Relaxed structures from a DFT study of interstitial Ge in SiGe (F-43m)

They can include metastable forms and reference structures, such as a clean host or a free molecule. Learned potentials proposed many of the starting structures, and made any amorphous part.

A periodic cell (Ge129Si128), relaxed in DD-r2SCAN (7.7% exact exchange):
257
Lattice="-11.077 11.077 11.077 11.077 -11.077 11.077 11.077 11.077 -11.077" pbc="T T T"
Si 9.687 6.936 -6.918
Ge 8.334 11.074 -5.566
Ge 5.552 13.845 -5.553
Ge 13.838 5.548 -5.521
Ge 11.081 8.31 -5.534
Si 15.227 4.157 -4.151
Si 6.924 6.921 -4.156
Si 4.167 9.686 -4.169
Si 9.697 9.693 -4.155
Si 6.966 12.463 -4.197
Si 4.144 4.157 -4.146
Si 9.679 4.154 -4.135
Si 12.462 6.934 -4.14
Ge 2.762 2.77 -2.763
Ge 8.293 2.769 -2.754
Ge 13.848 2.769 -2.765
Ge 5.537 5.54 -2.768
Ge 11.079 5.538 -2.765
Ge 8.318 8.299 -2.773
Ge 5.61 11.06 -2.841
Ge 2.809 13.823 -2.8
Ge 5.538 16.612 -2.77
Si 4.232 12.411 -1.463
Si 4.133 1.385 -1.365
Si 9.688 1.386 -1.38
Si 15.232 1.384 -1.384
Si 1.381 4.157 -1.382
Si 6.915 4.157 -1.375
Si 12.462 4.153 -1.383
Si 4.154 6.926 -1.385
Si 9.697 6.919 -1.383
Si 15.229 6.921 -1.385
Si 6.938 9.686 -1.398
Si 1.449 15.243 -1.421
Ge 2.846 11.018 -0.077
Ge 2.759 -0.004 0.01
Ge 8.307 0.002 0.004
Ge 13.843 0.003 0
Ge 19.384 0.001 -0.002
Ge 0 2.771 0.001
Ge 5.532 2.77 0.006
Ge 11.076 2.77 0.001
Ge 16.616 2.769 0
Ge 2.769 5.541 0
Ge 8.309 5.538 0.002
Ge 13.845 5.537 0.001
Ge -0.001 8.307 0
Ge 5.547 8.307 -0.006
Ge 11.079 8.307 0
Ge 8.315 11.071 -0.007
Ge 5.569 13.823 -0.04
Ge 2.772 16.651 -0.003
Si 2.247 13.237 0.523
Si 4.19 15.243 1.321
Si 4.154 -1.384 1.388
Si 9.699 -1.378 1.385
Si 15.225 -1.38 1.384
Si 1.383 1.386 1.386
Si 6.921 1.386 1.387
Si 12.461 1.388 1.384
Si 18.001 1.385 1.383
Si 15.227 4.15 1.383
Si -1.383 4.157 1.382
Si 4.151 4.157 1.388
Si 9.692 4.153 1.385
Si 1.384 6.924 1.385
Si 6.927 6.923 1.383
Si 12.461 6.922 1.384
Si 4.166 9.682 1.389
Si 9.696 9.691 1.384
Si 6.94 12.463 1.377
Si -1.414 15.236 1.431
Si 1.384 18.023 1.385
Ge 0.496 13.225 2.274
Ge 2.777 -2.768 2.778
Ge 8.319 -2.758 2.77
Ge 19.379 -2.767 2.765
Ge 0.007 -0.004 2.762
Ge 5.538 0.001 2.771
Ge 11.08 0.004 2.769
Ge 16.616 0.001 2.765
Ge -2.764 2.769 2.763
Ge 2.768 2.771 2.769
Ge 8.306 2.77 2.769
Ge 13.845 2.768 2.769
Ge -0.001 5.54 2.77
Ge 5.539 5.541 2.768
Ge 11.077 5.537 2.768
Ge 16.608 5.532 2.768
Ge 2.769 8.307 2.77
Ge 8.312 8.305 2.768
Ge 13.843 8.307 2.768
Ge 5.559 11.067 2.758
Ge -2.798 13.821 2.808
Ge -0.001 16.643 2.77
Ge -0.117 10.96 2.886
Ge 2.923 13.963 2.889
Si 18.001 -1.384 4.149
Si -1.369 1.385 4.137
Si 15.234 1.385 4.149
Si 1.387 -1.385 4.155
Si 6.922 -1.385 4.154
Si 12.462 -1.386 4.15
Si 4.152 1.386 4.153
Si 9.691 1.384 4.152
Si 1.387 4.157 4.152
Si 6.922 4.156 4.152
Si 12.46 4.152 4.151
Si -1.388 6.922 4.157
Si 4.155 6.923 4.155
Si 9.694 6.921 4.154
Si 15.223 6.917 4.151
Si 1.387 9.663 4.182
Si 6.931 9.686 4.155
Si 4.189 12.414 4.184
Si 1.338 15.237 4.184
Si 4.157 17.989 4.153
Si -1.484 12.395 4.253
Ge 8.308 -5.539 5.539
Ge 13.844 -5.539 5.537
Ge 5.536 -2.772 5.535
Ge 11.078 -2.772 5.534
Ge 16.619 -2.778 5.528
Ge 2.77 0.001 5.539
Ge 8.306 0.001 5.537
Ge 13.853 -0.006 5.531
Ge 0.006 2.769 5.533
Ge 5.535 2.773 5.535
Ge 11.074 2.77 5.534
Ge -2.77 5.537 5.539
Ge 2.767 5.541 5.539
Ge 8.307 5.537 5.538
Ge 13.842 5.538 5.533
Ge 5.539 8.307 5.539
Ge 11.076 8.319 5.527
Ge 8.309 11.078 5.54
Ge 5.547 13.854 5.546
Ge -2.77 16.612 5.539
Ge -0.01 8.294 5.56
Ge -2.857 11.049 5.626
Ge 2.756 11.069 5.555
Ge -5.554 13.846 5.553
Ge -0.039 13.821 5.566
Si 9.694 -6.921 6.924
Si 6.922 -4.154 6.922
Si 12.463 -4.154 6.919
Si 4.154 -1.386 6.922
Si 9.69 -1.391 6.915
Si 1.386 1.386 6.922
Si 6.918 1.386 6.918
Si 12.469 1.386 6.906
Si -1.376 4.155 6.917
Si 4.152 4.155 6.922
Si 9.698 4.159 6.922
Si 15.244 4.155 6.902
Si -4.157 6.92 6.925
Si 1.382 6.915 6.936
Si 6.924 6.923 6.924
Si 12.46 6.938 6.905
Si -1.399 9.681 6.944
Si 4.155 9.688 6.928
Si 9.692 9.692 6.924
Si 1.376 12.462 6.939
Si 6.928 12.463 6.928
Si -4.205 12.465 6.974
Ge 8.311 -8.304 8.311
Ge 5.54 -5.539 8.309
Ge 11.078 -5.536 8.307
Ge 2.77 -2.761 8.316
Ge 8.307 -2.77 8.307
Ge 13.852 -2.77 8.299
Ge 0.003 0.001 8.307
Ge 5.537 0 8.307
Ge 11.088 -0.01 8.287
Ge -2.755 2.768 8.294
Ge 2.769 2.769 8.307
Ge 8.3 2.776 8.299
Ge 0.001 5.532 8.314
Ge 5.537 5.537 8.306
Ge 11.093 5.551 8.287
Ge -2.775 8.296 8.323
Ge 2.768 8.305 8.312
Ge 8.311 8.304 8.31
Ge -5.571 11.074 8.34
Ge -0.008 11.071 8.317
Ge 5.539 11.077 8.308
Si 9.693 -9.691 9.694
Si 6.924 -6.922 9.694
Si 9.691 -4.154 9.692
Si 1.385 -1.38 9.697
Si 6.917 -1.389 9.691
Si 12.457 -1.395 9.68
Si 9.662 1.337 9.657
Si -1.38 1.385 9.689
Si 4.152 1.384 9.691
Si 1.385 4.15 9.695
Si -4.133 4.155 9.679
Si 6.92 4.157 9.696
Si -6.916 6.941 9.685
Si -1.382 6.918 9.699
Si 4.154 6.921 9.694
Si 9.693 6.911 9.689
Si -4.156 9.695 9.699
Si 1.384 9.69 9.696
Si 6.924 9.691 9.691
Si 12.457 9.693 9.692
Ge 10.958 2.886 10.923
Ge 8.306 -5.536 11.079
Ge 5.534 -2.772 11.078
Ge 2.768 0.003 11.08
Ge 8.291 -0.008 11.09
Ge 0 2.768 11.077
Ge 5.534 2.769 11.075
Ge -2.764 5.538 11.081
Ge 2.768 5.537 11.077
Ge 8.29 5.547 11.085
Ge -5.533 8.312 11.083
Ge 0.001 8.307 11.08
Ge 5.53 8.316 11.076
Ge 11.068 8.309 11.069
Si 6.91 -4.162 12.463
Si 4.15 -1.387 12.462
Si 9.663 -1.414 12.459
Si 1.384 1.388 12.462
Si 6.907 1.385 12.47
Si -1.383 4.152 12.463
Si 4.152 4.153 12.461
Si -4.136 6.938 12.463
Si 1.385 6.922 12.462
Si 6.909 6.934 12.46
Si 9.69 9.692 12.459
Ge 0 0.004 13.842
Ge -2.765 2.77 13.849
Ge 2.768 2.77 13.847
Ge 0.001 5.537 13.846
Ge 5.534 5.538 13.844
Ge -5.518 5.551 13.83
Ge 2.769 8.307 13.844
Ge 8.285 -2.783 13.855
Ge 5.529 -0.006 13.854
Si 6.929 -6.922 15.222
Si 1.383 -1.378 15.224
Si 6.901 -1.396 15.245
Si -1.384 1.384 15.232
Si 4.148 1.386 15.234
Si -4.152 4.159 15.225
Si 1.384 4.153 15.231
Si 6.904 4.154 15.244
Si -1.384 6.921 15.229
Si 4.152 6.919 15.226
Ge 5.523 -2.781 16.621
Ge 2.765 0.002 16.616
Ge 0 2.77 16.616
Si 4.147 -1.383 18.002
Si 1.382 1.386 18.002
Ge 2.763 -2.765 19.379
Ge -0.002 0.001 19.384

A periodic cell (Ge129Si128, charge +2), relaxed in r2SCAN:
257
Lattice="-11.0935 11.0935 11.0935 11.0935 -11.0935 11.0935 11.0935 11.0935 -11.0935" pbc="T T T"
Si 9.706 9.708 -9.704
Ge 8.32 8.321 -8.32
Si 9.704 6.935 -6.934
Ge 11.094 8.319 -5.552
Ge 8.32 11.094 -5.553
Ge 13.864 5.55 -5.549
Ge 5.55 8.324 -5.549
Si 6.93 6.928 -4.168
Si 12.478 6.935 -4.163
Si 9.707 9.707 -4.17
Si 6.933 12.481 -4.17
Si 4.161 15.252 -4.163
Si 15.243 4.171 -4.149
Ge 2.787 2.78 -2.759
Ge 13.864 2.771 -2.771
Ge 5.549 5.545 -2.776
Ge 11.1 5.533 -2.787
Ge 8.325 8.312 -2.79
Ge 5.538 11.099 -2.79
Si 4.166 1.384 -1.38
Si 9.704 1.386 -1.386
Si 15.247 1.39 -1.378
Si 1.385 4.159 -1.383
Si 6.93 4.152 -1.393
Si 12.478 4.157 -1.385
Si 4.149 6.923 -1.397
Si 9.699 6.909 -1.411
Si 6.906 9.68 -1.421
Si 4.135 12.473 -1.411
Si 1.383 15.252 -1.385
Ge 11.164 8.25 -0.07
Ge 8.32 11.094 -0.092
Ge 5.476 13.938 -0.07
Ge 2.776 0.002 0.004
Ge 8.32 0 0.001
Ge 13.864 -0.001 0.004
Ge 19.413 0 0.007
Ge 0.001 2.775 0.006
Ge 5.55 2.771 0.003
Ge 11.094 2.768 -0.001
Ge 16.643 2.771 0.003
Ge 2.771 5.545 0.003
Ge 8.325 5.53 -0.008
Ge 13.881 5.533 -0.006
Ge -0.003 8.324 0.003
Ge 5.535 8.309 -0.011
Ge 2.756 11.099 -0.008
Ge 2.759 16.655 -0.006
Ge -0.003 19.417 0.003
Si 9.775 9.638 1.318
Si 6.864 12.549 1.318
Si 4.161 -1.385 1.389
Si 9.706 -1.384 1.387
Si 15.254 -1.384 1.388
Si 1.386 1.385 1.388
Si 6.934 1.384 1.387
Si 12.479 1.386 1.389
Si 18.027 1.387 1.39
Si 9.707 4.15 1.387
Si -1.389 4.16 1.388
Si 4.154 4.152 1.384
Si 15.26 4.154 1.39
Si 1.378 6.928 1.384
Si 6.906 6.899 1.36
Si 12.504 6.909 1.395
Si 4.126 9.68 1.36
Si 1.376 12.481 1.387
Si -1.388 15.253 1.389
Si 4.135 15.278 1.395
Si 1.38 18.034 1.39
Ge 2.771 -2.769 2.772
Ge 8.32 -2.767 2.774
Ge 13.869 -2.769 2.775
Ge -0.001 0 2.774
Ge 5.547 0 2.774
Ge 11.093 0 2.774
Ge 16.64 0 2.774
Ge -2.774 2.773 2.774
Ge 2.771 2.77 2.775
Ge 8.32 2.767 2.774
Ge 13.869 2.77 2.772
Ge -0.004 5.545 2.775
Ge 5.538 5.53 2.779
Ge 11.102 5.53 2.768
Ge 8.32 8.228 2.774
Ge -2.774 8.321 2.774
Ge 2.756 8.312 2.779
Ge -0.007 11.094 2.774
Ge 5.454 11.094 2.774
Ge 8.32 11.094 2.774
Ge -2.774 13.867 2.774
Ge 2.756 13.876 2.768
Ge -0.004 16.643 2.772
Si 4.154 -4.151 4.164
Si 15.26 -4.153 4.157
Si 9.707 -4.149 4.16
Si 1.386 -1.384 4.159
Si 6.934 -1.384 4.16
Si 12.479 -1.385 4.158
Si 18.027 -1.386 4.158
Si -1.387 1.387 4.157
Si 4.161 1.386 4.158
Si 9.706 1.384 4.16
Si 15.254 1.385 4.159
Si 6.933 4.15 4.16
Si -4.158 4.16 4.159
Si 1.38 4.154 4.157
Si 12.486 4.152 4.164
Si -1.388 6.935 4.158
Si 4.135 6.909 4.152
Si 9.733 6.899 4.187
Si 6.864 9.638 4.229
Si -4.157 9.708 4.16
Si 1.376 9.707 4.16
Si -1.39 12.48 4.16
Si 4.125 12.507 4.187
Si -4.159 15.253 4.158
Si 1.378 15.26 4.164
Ge 5.55 -2.77 5.544
Ge 11.094 -2.768 5.548
Ge 2.776 -0.001 5.543
Ge 8.32 0 5.547
Ge 13.864 0.002 5.543
Ge -0.003 2.771 5.544
Ge 5.545 2.768 5.548
Ge 11.09 2.771 5.544
Ge 16.639 2.775 5.542
Ge -2.775 5.55 5.543
Ge 13.869 5.545 5.545
Ge -5.544 8.324 5.544
Ge -0.006 8.319 5.548
Ge -2.774 11.094 5.547
Ge -5.542 13.868 5.548
Ge -0.003 13.864 5.544
Ge -2.772 16.638 5.543
Ge 8.325 -5.529 5.555
Ge 13.881 -5.532 5.553
Ge 2.759 5.533 5.553
Ge 8.314 5.53 5.555
Ge 5.476 8.25 5.617
Ge 11.104 8.309 5.558
Ge 2.756 11.088 5.555
Ge 8.32 11.094 5.639
Ge 5.535 13.878 5.558
Si 6.93 -4.151 6.94
Si 12.478 -4.156 6.932
Si 4.166 -1.383 6.927
Si 9.704 -1.385 6.933
Si 15.247 -1.39 6.925
Si 1.393 1.39 6.925
Si 6.935 1.386 6.933
Si 12.474 1.384 6.927
Si -1.384 4.167 6.925
Si 4.161 4.157 6.932
Si 9.71 4.152 6.94
Si -4.157 6.94 6.927
Si 1.383 6.935 6.932
Si 12.491 6.923 6.944
Si -6.925 9.704 6.94
Si -1.388 9.709 6.933
Si -4.159 12.478 6.933
Si 1.378 12.484 6.94
Si -1.39 15.248 6.927
Si -6.93 15.252 6.932
Si 9.699 -6.909 6.958
Si 6.941 6.909 6.958
Si 4.135 9.715 6.958
Si 9.733 9.68 6.968
Si 6.906 12.507 6.968
Ge 8.325 -8.311 8.338
Ge 5.549 -5.544 8.323
Ge 11.099 -5.532 8.334
Ge 2.787 -2.779 8.306
Ge 8.321 -2.769 8.323
Ge 13.864 -2.771 8.318
Ge 0.008 -0.005 8.303
Ge 5.551 -0.001 8.318
Ge 11.089 0.002 8.318
Ge -2.779 2.782 8.303
Ge 2.776 2.771 8.318
Ge 8.318 2.769 8.323
Ge 13.853 2.78 8.306
Ge -0.003 5.55 8.318
Ge 5.54 5.533 8.334
Ge 11.091 5.545 8.323
Ge -5.553 5.561 8.306
Ge -8.318 8.323 8.323
Ge -2.775 8.325 8.318
Ge 2.759 8.314 8.334
Ge 8.314 8.312 8.338
Ge -5.543 11.095 8.323
Ge -0.004 11.092 8.323
Ge 5.538 11.088 8.338
Ge -2.772 13.863 8.318
Si 9.707 -9.706 9.718
Si 6.93 -6.927 9.716
Si 4.163 -4.158 9.708
Si 9.703 -4.153 9.713
Si 1.411 -1.378 9.683
Si 6.934 -1.384 9.708
Si 12.471 -1.39 9.701
Si -1.36 1.414 9.673
Si 4.168 1.39 9.701
Si 9.705 1.385 9.708
Si -4.152 4.185 9.683
Si 1.397 4.171 9.696
Si 6.937 4.154 9.713
Si -6.932 6.937 9.709
Si -1.384 6.942 9.701
Si 4.161 6.935 9.711
Si 9.71 6.927 9.716
Si -9.701 9.704 9.716
Si -4.158 9.708 9.708
Si 1.38 9.71 9.713
Si 6.933 9.707 9.718
Ge 8.321 -5.544 11.098
Ge 5.552 -2.774 11.093
Ge 2.79 -0.005 11.085
Ge 8.32 0 11.094
Ge 0.011 2.785 11.083
Ge 5.549 2.77 11.097
Ge 11.088 2.775 11.093
Ge 2.776 5.55 11.096
Ge 8.318 5.545 11.098
Ge -2.779 5.564 11.085
Ge -5.548 8.326 11.093
Ge -0.003 8.323 11.097
Ge 5.545 8.319 11.099
Si 6.934 -4.159 12.483
Si 4.17 -1.386 12.48
Si 9.704 -1.386 12.481
Si 1.421 1.414 12.454
Si 6.936 1.387 12.481
Si -1.36 4.195 12.454
Si 4.168 4.167 12.477
Si -4.16 6.944 12.48
Si 1.393 6.942 12.477
Si 6.935 6.934 12.482
Ge 5.551 -5.549 13.866
Ge 2.79 -2.781 13.862
Ge 0.092 0 13.867
Ge 5.553 0 13.867
Ge 2.79 2.782 13.873
Ge -2.774 2.866 13.867
Ge 5.551 5.55 13.869
Ge -5.555 5.564 13.862
Ge 0.008 5.564 13.873
Si 1.411 4.185 15.246
Si 4.168 -4.166 15.257
Si 1.421 -1.413 15.281
Si 4.17 1.387 15.254
Si -1.318 1.456 15.322
Si -4.187 4.195 15.281
Ge 2.79 0.006 16.649
Ge 0.07 2.844 16.711
Si 1.411 1.379 18.052
Ge 0.008 0.006 19.431

A periodic cell (Ge129Si128), relaxed in r2SCAN:
257
Lattice="-11.0935 11.0935 11.0935 11.0935 -11.0935 11.0935 11.0935 11.0935 -11.0935" pbc="T T T"
Si 9.701 6.947 -6.928
Ge 8.347 11.09 -5.574
Ge 5.561 13.865 -5.562
Ge 13.859 5.555 -5.529
Ge 11.098 8.323 -5.542
Si 4.15 4.163 -4.152
Si 15.25 4.163 -4.157
Si 6.935 6.931 -4.162
Si 4.173 9.7 -4.175
Si 9.711 9.708 -4.161
Si 6.976 12.481 -4.203
Si 9.693 4.16 -4.141
Si 12.481 6.944 -4.147
Ge 2.767 2.774 -2.767
Ge 8.305 2.773 -2.758
Ge 13.868 2.773 -2.769
Ge 5.545 5.548 -2.772
Ge 11.096 5.546 -2.769
Ge 8.33 8.311 -2.777
Ge 5.617 11.076 -2.844
Ge 2.814 13.844 -2.806
Ge 5.547 16.637 -2.774
Si 4.237 12.43 -1.464
Si 4.14 1.387 -1.367
Si 9.703 1.388 -1.382
Si 15.254 1.386 -1.386
Si 1.383 4.163 -1.384
Si 6.925 4.163 -1.377
Si 12.48 4.159 -1.385
Si 4.16 6.936 -1.387
Si 9.711 6.93 -1.385
Si 15.251 6.932 -1.387
Si 6.948 9.7 -1.4
Si 1.453 15.265 -1.423
Ge 2.848 11.037 -0.075
Ge 2.763 -0.004 0.01
Ge 8.319 0.002 0.004
Ge 13.864 0.003 0
Ge 19.413 0.001 -0.002
Ge 0 2.775 0.001
Ge 5.54 2.774 0.006
Ge 11.092 2.774 0.001
Ge 16.64 2.773 0
Ge 2.773 5.549 0
Ge 8.321 5.546 0.002
Ge 13.866 5.546 0.001
Ge -0.001 8.32 0
Ge 5.555 8.32 -0.006
Ge 11.095 8.319 0
Ge 8.328 11.087 -0.007
Ge 5.579 13.844 -0.041
Ge 2.777 16.677 -0.004
Si 2.251 13.263 0.522
Si 4.196 15.265 1.32
Si 4.16 -1.386 1.391
Si 9.713 -1.38 1.387
Si 15.248 -1.382 1.386
Si 1.385 1.388 1.388
Si 6.931 1.388 1.389
Si 12.479 1.389 1.386
Si 18.028 1.388 1.385
Si -1.385 4.163 1.384
Si 4.157 4.163 1.39
Si 9.706 4.159 1.387
Si 15.25 4.156 1.386
Si 1.386 6.934 1.387
Si 6.937 6.934 1.385
Si 12.479 6.932 1.386
Si 4.172 9.697 1.391
Si 9.71 9.705 1.386
Si 6.95 12.481 1.379
Si -1.416 15.258 1.433
Si 1.386 18.051 1.387
Ge 0.495 13.25 2.278
Ge 2.781 -2.772 2.782
Ge 8.331 -2.763 2.774
Ge 19.408 -2.771 2.769
Ge 0.007 -0.004 2.766
Ge 5.547 0.001 2.775
Ge 11.097 0.004 2.773
Ge 16.641 0.001 2.77
Ge -2.768 2.773 2.767
Ge 2.772 2.775 2.773
Ge 8.319 2.774 2.773
Ge 13.866 2.772 2.773
Ge -0.001 5.548 2.774
Ge 5.547 5.55 2.772
Ge 11.093 5.546 2.772
Ge 16.633 5.54 2.772
Ge 2.773 8.32 2.774
Ge 8.325 8.317 2.772
Ge 13.864 8.319 2.772
Ge 5.567 11.083 2.762
Ge -2.803 13.841 2.813
Ge -0.002 16.669 2.775
Ge -0.115 10.977 2.888
Ge 2.929 13.983 2.894
Si -1.371 1.387 4.144
Si 1.389 -1.387 4.162
Si 6.933 -1.387 4.16
Si 12.481 -1.388 4.157
Si 18.028 -1.386 4.155
Si 4.158 1.388 4.159
Si 9.705 1.386 4.159
Si 15.256 1.387 4.155
Si 1.389 4.163 4.158
Si 6.932 4.162 4.158
Si 12.478 4.158 4.158
Si -1.39 6.932 4.163
Si 4.161 6.934 4.161
Si 9.709 6.932 4.16
Si 15.246 6.928 4.157
Si 1.389 9.677 4.188
Si 6.941 9.7 4.161
Si 4.197 12.432 4.192
Si 1.34 15.258 4.189
Si 4.163 18.015 4.159
Si -1.486 12.414 4.259
Ge 8.32 -5.548 5.547
Ge 13.865 -5.548 5.546
Ge 5.544 -2.777 5.543
Ge 11.094 -2.776 5.542
Ge 16.643 -2.782 5.536
Ge 2.775 0.001 5.547
Ge 8.318 0.001 5.545
Ge 13.874 -0.006 5.539
Ge 0.006 2.773 5.541
Ge 5.543 2.777 5.543
Ge 11.09 2.774 5.542
Ge -2.774 5.545 5.547
Ge 2.771 5.549 5.548
Ge 8.319 5.546 5.546
Ge 13.862 5.547 5.541
Ge 5.547 8.32 5.547
Ge 11.092 8.331 5.535
Ge 8.321 11.094 5.548
Ge -2.774 16.637 5.547
Ge -0.01 8.307 5.569
Ge -2.861 11.065 5.634
Ge 2.76 11.085 5.563
Ge -0.04 13.841 5.576
Ge -5.562 13.866 5.561
Ge 5.556 13.874 5.555
Si 9.708 -6.931 6.934
Si 6.932 -4.161 6.932
Si 12.482 -4.159 6.929
Si 4.161 -1.388 6.932
Si 9.705 -1.393 6.926
Si 1.388 1.387 6.932
Si 6.928 1.388 6.928
Si 12.488 1.388 6.916
Si -1.378 4.161 6.927
Si 4.158 4.162 6.932
Si 9.712 4.165 6.931
Si 15.267 4.161 6.912
Si -4.163 6.93 6.936
Si 1.384 6.926 6.946
Si 6.935 6.933 6.935
Si 12.478 6.948 6.915
Si 4.161 9.702 6.939
Si 9.706 9.706 6.934
Si 1.378 12.48 6.95
Si 6.939 12.481 6.939
Si -1.401 9.696 6.955
Si -4.211 12.483 6.984
Ge 8.324 -8.317 8.324
Ge 5.548 -5.548 8.321
Ge 11.094 -5.544 8.32
Ge 2.774 -2.766 8.328
Ge 8.319 -2.774 8.319
Ge 13.873 -2.774 8.311
Ge 0.003 0.001 8.319
Ge 5.546 0 8.319
Ge 11.105 -0.01 8.299
Ge -2.759 2.772 8.306
Ge 2.773 2.773 8.319
Ge 8.311 2.781 8.311
Ge 0.001 5.54 8.327
Ge 5.545 5.546 8.318
Ge 11.109 5.558 8.3
Ge -2.779 8.308 8.335
Ge 2.772 8.317 8.325
Ge 8.323 8.317 8.323
Ge -0.008 11.087 8.329
Ge 5.548 11.094 8.321
Ge -5.579 11.09 8.352
Si 9.708 -9.706 9.708
Si 6.934 -6.932 9.709
Si 9.705 -4.16 9.706
Si 1.387 -1.382 9.712
Si 6.928 -1.391 9.706
Si 12.476 -1.396 9.695
Si 9.675 1.339 9.67
Si -1.382 1.387 9.703
Si 4.158 1.386 9.705
Si -4.138 4.161 9.693
Si 1.387 4.156 9.71
Si 6.93 4.163 9.71
Si -1.384 6.928 9.714
Si 4.16 6.932 9.708
Si 9.707 6.921 9.703
Si -6.926 6.952 9.699
Si -4.162 9.709 9.713
Si 1.386 9.705 9.711
Si 6.934 9.705 9.706
Si 12.476 9.707 9.706
Ge 10.973 2.889 10.937
Ge 8.319 -5.544 11.096
Ge 5.542 -2.776 11.094
Ge 2.773 0.003 11.096
Ge 8.303 -0.008 11.106
Ge 0 2.772 11.094
Ge 5.542 2.773 11.092
Ge -2.768 5.547 11.098
Ge 2.772 5.546 11.094
Ge 8.302 5.555 11.101
Ge -5.541 8.325 11.099
Ge 0.001 8.319 11.096
Ge 5.538 8.328 11.093
Ge 11.084 8.321 11.085
Si 6.92 -4.168 12.482
Si 4.156 -1.389 12.48
Si 9.678 -1.416 12.478
Si 1.386 1.389 12.481
Si 6.917 1.387 12.488
Si -1.385 4.158 12.481
Si 4.158 4.159 12.48
Si -4.142 6.948 12.481
Si 1.387 6.932 12.48
Si 6.92 6.944 12.479
Si 9.705 9.707 12.477
Ge 8.298 -2.787 13.876
Ge 0 0.004 13.863
Ge 5.537 -0.006 13.874
Ge -2.769 2.774 13.87
Ge 2.772 2.774 13.868
Ge 0.001 5.546 13.867
Ge 5.542 5.546 13.864
Ge -5.527 5.558 13.85
Ge 2.773 8.319 13.865
Si 6.94 -6.933 15.244
Si 1.386 -1.38 15.247
Si -4.158 4.165 15.247
Si 4.158 6.93 15.249
Si 6.912 -1.398 15.268
Si -1.386 1.386 15.255
Si 4.155 1.388 15.257
Si 1.386 4.159 15.254
Si 6.914 4.16 15.267
Si -1.387 6.932 15.251
Ge 5.531 -2.785 16.646
Ge 2.769 0.002 16.641
Ge 0 2.774 16.641
Si 4.153 -1.384 18.029
Si 1.384 1.388 18.029
Ge 2.767 -2.769 19.407
Ge -0.002 0.001 19.413
